Relaxed surfaces of ZrNb3N4 (P-6m2)

Miller indices refer to the conventional cell with roughly a = 6.0 Å, c = 2.9 Å. A slab's termination, or an adsorbate's site, needn't be the most stable one. Unless it was free, the lattice is the bulk crystal's, which may come from another functional.

A (10-10) slab (12 N, 9 Nb and 3 Zr atoms), relaxed in r2SCAN with the first 8 atoms held:
24
Lattice="2.8813 0 0 0 5.99 0 0 0 28.8334" pbc="T T F"
Nb 0 0 12.7
Zr 0 2.995 12.688
N 1.441 1.459 13.574
N 1.441 4.531 13.574
Nb 0 1.486 15.275
Nb 0 4.504 15.275
N 1.441 0 16.102
N 1.441 2.995 16.146
Zr 0 0 7.486
Nb 0 2.995 7.614
N 1.441 1.506 8.354
N 1.441 4.484 8.354
Nb 0 1.491 10.085
Nb 0 4.499 10.085
N 1.441 2.995 10.914
N 1.441 0 10.961
Zr 0 0 17.871
Nb 0 2.995 17.886
N 1.441 1.545 18.76
N 1.441 4.445 18.76
Nb 0 1.537 20.51
Nb 0 4.453 20.51
N 1.441 0 21.02
N 1.441 2.995 21.135

A (10-10) slab (12 N, 9 Nb and 3 Zr atoms), relaxed in r2SCAN with the first 8 atoms held:
24
Lattice="2.8813 0 0 0 5.99 0 0 0 28.8619" pbc="T T F"
Nb 0 1.509 12.688
Nb 0 4.481 12.688
N 1.441 2.995 13.515
N 1.441 0 13.559
Nb 0 0 15.301
Zr 0 2.995 15.288
N 1.441 1.459 16.174
N 1.441 4.531 16.174
Nb 0 1.613 7.57
Nb 0 4.377 7.57
N 1.441 0 8.03
N 1.441 2.995 8.456
Zr 0 0 10.069
Nb 0 2.995 10.144
N 1.441 1.515 10.984
N 1.441 4.475 10.984
Nb 0 1.474 17.867
Nb 0 4.516 17.867
N 1.441 0 18.732
N 1.441 2.995 18.73
Nb 0 2.995 20.537
Zr 0 0 20.628
N 1.441 1.575 21.14
N 1.441 4.415 21.14

A (11-20) slab (16 N, 12 Nb and 4 Zr atoms), relaxed in r2SCAN:
32
Lattice="2.8813 0 0 0 10.375 0 0 0 26.9576" pbc="T T F"
N 1.441 0.999 7.718
Nb 0 2.455 7.673
N 1.441 3.432 9.019
Zr 0 5.113 8.976
Nb 0 10.351 9.008
N 1.441 8.784 9.215
N 1.441 6.07 10.416
N 1.441 0.876 10.479
Nb 0 2.585 10.529
Nb 0 7.827 10.458
Nb 0 5.193 11.939
N 1.441 3.46 12.008
N 1.441 8.586 11.984
Zr 0 10.367 12.011
N 1.441 6.059 13.403
Nb 0 7.762 13.447
Nb 0 2.574 13.511
N 1.441 0.872 13.554
Zr 0 5.18 14.946
N 1.441 8.647 14.95
Nb 0 0.006 15.018
N 1.441 3.398 14.974
Nb 0 7.772 16.428
N 1.441 0.882 16.542
Nb 0 2.64 16.499
N 1.441 6.064 16.479
N 1.441 3.596 17.742
Nb 0 5.163 17.949
N 1.441 8.619 17.939
Zr 0 10.3 17.981
N 1.441 6.186 19.239
Nb 0 7.643 19.285

A (40-41) slab (36 N, 27 Nb and 9 Zr atoms), relaxed in r2SCAN with the first 24 atoms held:
72
Lattice="5.99 0 0 2.995 12.639 0 0 0 24.684" pbc="T T F"
Nb 4.504 8.95 11.048
Nb 7.476 8.95 11.048
Nb 2.995 2.622 11.066
Zr 5.99 2.627 11.054
N 5.99 7.296 11.211
N 1.536 0.95 11.271
N 4.454 0.95 11.271
N 2.995 7.278 11.251
Nb 2.995 5.25 12.248
Zr 5.99 5.255 12.236
Nb 4.504 11.577 12.23
Nb 7.476 11.577 12.23
N 2.995 9.906 12.433
N 5.99 9.924 12.393
N 1.536 3.577 12.454
N 4.454 3.577 12.454
Nb 1.509 1.566 13.413
Nb 4.481 1.566 13.413
Nb 2.995 7.877 13.431
Zr 5.99 7.882 13.419
N 1.536 6.205 13.636
N 4.454 6.205 13.636
N 2.995 12.533 13.616
N 5.99 12.551 13.576
Zr 2.995 7.036 7.521
Nb 1.566 0.845 7.623
Nb 4.424 0.845 7.623
Nb 5.99 7.166 7.694
N 2.995 12.175 7.676
N 1.427 5.693 7.828
N 4.563 5.693 7.828
N 5.99 12.043 7.863
Zr 2.995 10.061 8.56
N 5.99 2.132 8.663
Nb 1.545 3.719 8.659
Nb 4.445 3.719 8.659
Nb 5.99 9.968 8.722
N 4.51 8.338 8.807
N 7.47 8.338 8.807
N 2.995 2.026 8.87
Nb 1.508 6.312 9.91
Nb 4.482 6.312 9.91
Zr 2.995 12.631 9.895
Nb 5.99 12.621 9.938
N 5.99 4.625 10.033
N 2.995 4.612 10.082
N 4.502 10.92 10.064
N 7.478 10.92 10.064
Nb 1.517 4.209 14.568
Nb 4.473 4.209 14.568
Nb 2.995 10.528 14.558
Zr 5.99 10.53 14.576
N 5.99 2.525 14.748
N 2.995 2.541 14.781
N 4.447 8.826 14.795
N 7.533 8.826 14.795
Nb 4.48 6.802 15.834
Nb 7.5 6.802 15.834
Zr 2.995 0.478 15.905
Nb 5.99 0.485 15.855
N 5.99 5.1 15.945
N 2.995 5.157 15.941
N 4.443 11.383 15.99
N 7.537 11.383 15.99
Nb 5.99 3.144 16.787
Nb 4.427 9.445 16.818
Nb 7.553 9.445 16.818
N 1.44 1.646 16.918
N 4.55 1.646 16.918
Zr 2.995 3.196 16.916
N 2.995 7.878 16.885
N 5.99 7.944 16.888

A (21-30) slab (24 N, 18 Nb and 6 Zr atoms), relaxed in r2SCAN with the first 19 atoms held:
48
Lattice="2.8813 0 0 0 15.8481 0 0 0 26.1214" pbc="T T F"
N 1.441 14.107 10.779
Nb 0 2.826 11.436
Nb 0 10.767 11.421
N 1.441 1.161 11.784
N 1.441 9.056 11.751
Zr 0 5.66 12.404
Nb 0 13.576 12.394
N 1.441 3.919 12.739
N 1.441 11.9 12.689
Nb 0 0.579 13.382
Nb 0 8.486 13.397
N 1.441 6.821 13.745
N 1.441 14.716 13.711
Nb 0 3.388 14.355
Zr 0 11.32 14.365
N 1.441 1.712 14.65
N 1.441 9.579 14.7
Nb 0 6.239 15.343
Nb 0 14.146 15.357
Nb 0 15.242 7.638
Nb 0 7.315 7.674
N 1.441 5.881 7.965
N 1.441 13.823 7.996
Zr 0 10.158 8.491
Nb 0 2.258 8.559
N 1.441 0.657 8.731
N 1.441 8.511 8.833
Nb 0 5.135 9.416
Nb 0 13.053 9.457
N 1.441 3.41 9.749
N 1.441 11.354 9.748
Zr 0 0.008 10.464
Nb 0 7.938 10.46
N 1.441 6.229 10.731
N 1.441 4.535 15.644
N 1.441 12.471 15.696
Nb 0 9.08 16.323
Zr 0 1.182 16.389
N 1.441 7.387 16.66
N 1.441 15.235 16.75
Nb 0 3.939 17.293
Nb 0 11.814 17.31
N 1.441 2.417 17.429
N 1.441 10.243 17.381
Zr 0 6.618 18.244
Nb 0 14.455 18.198
N 1.441 5.147 18.388
N 1.441 13.016 18.389
